Relaxed structures: F-43m InSb(110) on C2/m HgCdO2(100)

3 cells of InSb(110) on 4 of HgCdO2(100), with [001] along [001]; the film is strained by +0.0% and −0.9% in the plane and +0.5% along its normal. The learned potential PET-MAD placed the film on the substrate, for up to three pairs of terminations. DFT then relaxed up to 6 Å on each side of the interface, with the rest of the substrate held and the rest of the film rigid, and the same atoms of each slab alone.

The interface (32 Cd, 32 Hg, 30 In, 64 O and 30 Sb atoms), relaxed in r2SCAN+rVV10:
188
Lattice="0 6.4658 0 -13.853 0 0 0 0 60.48" pbc="T T F"
O -12.12 3.6 7.886
O -8.657 3.6 7.886
O -5.194 3.6 7.886
O -1.731 3.6 7.886
Hg -12.12 5.488 8.41
Hg -8.657 5.488 8.41
Hg -5.194 5.488 8.41
Hg -1.73 5.488 8.41
Cd -10.39 2.368 8.518
Cd -6.927 2.368 8.518
Cd -3.464 2.368 8.518
Cd 0 2.368 8.518
O -12.122 0.922 8.961
O -8.659 0.922 8.961
O -5.196 0.922 8.961
O -1.732 0.922 8.961
O -10.389 2.713 10.763
O -6.926 2.713 10.763
O -3.463 2.713 10.763
O 0.001 2.713 10.763
Cd -12.122 1.331 11.297
Cd -8.659 1.331 11.297
Cd -5.196 1.331 11.297
Cd -1.732 1.331 11.297
Hg -10.39 4.574 11.375
Hg -6.926 4.574 11.375
Hg -3.463 4.574 11.375
Hg 0 4.574 11.375
O -10.391 6.443 11.968
O -6.928 6.443 11.968
O -3.465 6.443 11.968
O -0.002 6.443 11.968
O -12.121 1.889 13.538
O -8.658 1.889 13.538
O -5.195 1.889 13.538
O -1.732 1.889 13.538
Cd -10.39 0.526 14.223
Cd -6.927 0.526 14.223
Cd -3.463 0.526 14.223
Cd 0 0.526 14.223
Hg -12.121 3.759 14.223
Hg -8.658 3.759 14.223
Hg -5.195 3.759 14.223
Hg -1.732 3.759 14.223
O -12.121 5.628 14.909
O -8.658 5.628 14.909
O -5.195 5.628 14.909
O -1.732 5.628 14.909
O -10.39 1.137 16.452
O -6.927 1.137 16.452
O -3.463 1.137 16.452
O 0 1.137 16.452
Hg -10.39 3.007 17.137
Hg -6.927 3.007 17.137
Hg -3.463 3.007 17.137
Hg 0 3.007 17.137
Cd -12.121 6.24 17.137
Cd -8.658 6.24 17.137
Cd -5.195 6.24 17.137
Cd -1.732 6.24 17.137
O -10.39 4.877 17.823
O -6.927 4.877 17.823
O -3.463 4.877 17.823
O 0 4.877 17.823
O -12.121 0.385 19.365
O -8.658 0.385 19.365
O -5.195 0.385 19.365
O -1.732 0.385 19.365
Hg -12.121 2.255 20.051
Hg -8.658 2.255 20.051
Hg -5.195 2.255 20.051
Hg -1.732 2.255 20.051
Cd -10.39 5.488 20.051
Cd -6.927 5.488 20.051
Cd -3.463 5.488 20.051
Cd 0 5.488 20.051
O -12.121 4.125 20.737
O -8.658 4.125 20.737
O -5.195 4.125 20.737
O -1.732 4.125 20.737
O -10.39 6.099 22.279
O -6.927 6.099 22.279
O -3.463 6.099 22.279
O 0 6.099 22.279
Hg -10.39 1.503 22.965
Hg -6.927 1.503 22.965
Hg -3.463 1.503 22.965
Hg 0 1.503 22.965
Cd -12.121 4.736 22.965
Cd -8.658 4.736 22.965
Cd -5.195 4.736 22.965
Cd -1.732 4.736 22.965
O -10.39 3.373 23.651
O -6.927 3.373 23.651
O -3.463 3.373 23.651
O 0 3.373 23.651
O -12.096 5.299 25.17
O -8.633 5.32 25.229
O -5.223 5.32 25.23
O -1.76 5.301 25.17
Hg -12.086 0.69 25.813
Hg -1.771 0.69 25.814
Cd -0.002 3.939 25.792
Hg -8.647 0.693 25.95
Cd -6.928 3.95 25.926
Cd -10.368 3.968 25.868
Cd -3.488 3.968 25.869
Hg -5.209 0.694 25.95
O -12.075 2.56 26.421
O -1.782 2.561 26.424
O -8.653 2.556 26.629
O -5.205 2.556 26.63
O -0.002 4.501 27.937
O -10.462 4.528 28.125
O -3.397 4.528 28.127
O -6.931 4.518 28.22
Cd -12.187 3.112 28.581
Cd -1.672 3.114 28.585
Hg -0.003 6.37 28.645
Cd -8.731 3.149 28.784
Cd -5.131 3.149 28.784
Hg -10.536 6.349 28.999
Hg -3.326 6.35 28.999
Hg -6.932 6.353 29.033
O -0.003 1.78 29.261
O -10.589 1.796 29.679
O -6.933 1.821 29.654
O -3.276 1.798 29.678
Sb -0.013 4.067 31.313
Sb -9.196 4.387 31.442
Sb -4.681 4.389 31.442
In -11.379 2.587 31.611
In -2.499 2.588 31.614
In -6.937 2.678 31.679
In -0.017 5.551 33.705
Sb -11.594 0.802 33.793
Sb -2.292 0.802 33.794
Sb -6.943 0.851 33.815
In -9.255 5.733 33.895
In -4.631 5.734 33.896
In -11.561 2.428 36.129
In -6.943 2.428 36.129
In -2.325 2.428 36.129
Sb -9.252 4.049 36.129
Sb -4.634 4.049 36.129
Sb -0.017 4.049 36.129
Sb -11.561 0.816 38.448
Sb -6.943 0.816 38.448
Sb -2.325 0.816 38.448
In -9.252 5.661 38.448
In -4.634 5.661 38.448
In -0.017 5.661 38.448
In -11.561 2.428 40.767
In -6.943 2.428 40.767
In -2.325 2.428 40.767
Sb -9.252 4.049 40.767
Sb -4.634 4.049 40.767
Sb -0.017 4.049 40.767
Sb -11.561 0.816 43.086
Sb -6.943 0.816 43.086
Sb -2.325 0.816 43.086
In -9.252 5.661 43.086
In -4.634 5.661 43.086
In -0.017 5.661 43.086
In -11.561 2.428 45.404
In -6.943 2.428 45.404
In -2.325 2.428 45.404
Sb -9.252 4.049 45.404
Sb -4.634 4.049 45.404
Sb -0.017 4.049 45.404
Sb -11.561 0.816 47.723
Sb -6.943 0.816 47.723
Sb -2.325 0.816 47.723
In -9.252 5.661 47.723
In -4.634 5.661 47.723
In -0.017 5.661 47.723
Sb -9.246 4 50.005
Sb -4.628 4 50.005
Sb -0.011 4 50.005
In -11.555 2.37 50.104
In -6.937 2.37 50.104
In -2.319 2.37 50.104
In -9.256 6.131 51.805
In -4.638 6.131 51.805
In -0.021 6.131 51.805
Sb -11.562 1.026 52.62
Sb -6.944 1.026 52.62
Sb -2.326 1.026 52.62

The strained slab of F-43m InSb(110) alone (30 In and 30 Sb atoms), relaxed in r2SCAN+rVV10:
60
Lattice="0 6.4658 0 -13.853 0 0 0 0 34.56" pbc="T T F"
Sb -9.265 4.272 6.587
Sb -4.647 4.273 6.587
Sb -0.029 4.272 6.587
In -11.576 2.911 7.402
In -6.959 2.911 7.402
In -2.341 2.912 7.404
In -9.257 5.615 9.102
In -4.64 5.615 9.102
In -0.022 5.615 9.102
Sb -11.566 0.778 9.201
Sb -6.949 0.779 9.201
Sb -2.331 0.778 9.202
In -11.572 2.439 11.482
In -6.955 2.439 11.482
In -2.337 2.439 11.482
Sb -9.264 4.06 11.482
Sb -4.646 4.06 11.482
Sb -0.028 4.06 11.482
Sb -11.572 0.827 13.801
Sb -6.955 0.827 13.801
Sb -2.337 0.827 13.801
In -9.264 5.672 13.801
In -4.646 5.672 13.801
In -0.028 5.672 13.801
In -11.572 2.439 16.12
In -6.955 2.439 16.12
In -2.337 2.439 16.12
Sb -9.264 4.06 16.12
Sb -4.646 4.06 16.12
Sb -0.028 4.06 16.12
Sb -11.572 0.827 18.439
Sb -6.955 0.827 18.439
Sb -2.337 0.827 18.439
In -9.264 5.672 18.439
In -4.646 5.672 18.439
In -0.028 5.672 18.439
In -11.572 2.439 20.758
In -6.955 2.439 20.758
In -2.337 2.439 20.758
Sb -9.264 4.06 20.758
Sb -4.646 4.06 20.758
Sb -0.028 4.06 20.758
Sb -11.572 0.827 23.077
Sb -6.955 0.827 23.077
Sb -2.337 0.827 23.077
In -9.264 5.672 23.077
In -4.646 5.672 23.077
In -0.028 5.672 23.077
Sb -9.258 4.011 25.359
Sb -4.64 4.011 25.359
Sb -0.022 4.011 25.359
In -11.566 2.382 25.457
In -6.949 2.382 25.457
In -2.331 2.382 25.457
In -9.268 6.142 27.158
In -4.65 6.142 27.158
In -0.032 6.142 27.158
Sb -11.573 1.037 27.974
Sb -6.956 1.037 27.974
Sb -2.338 1.037 27.974
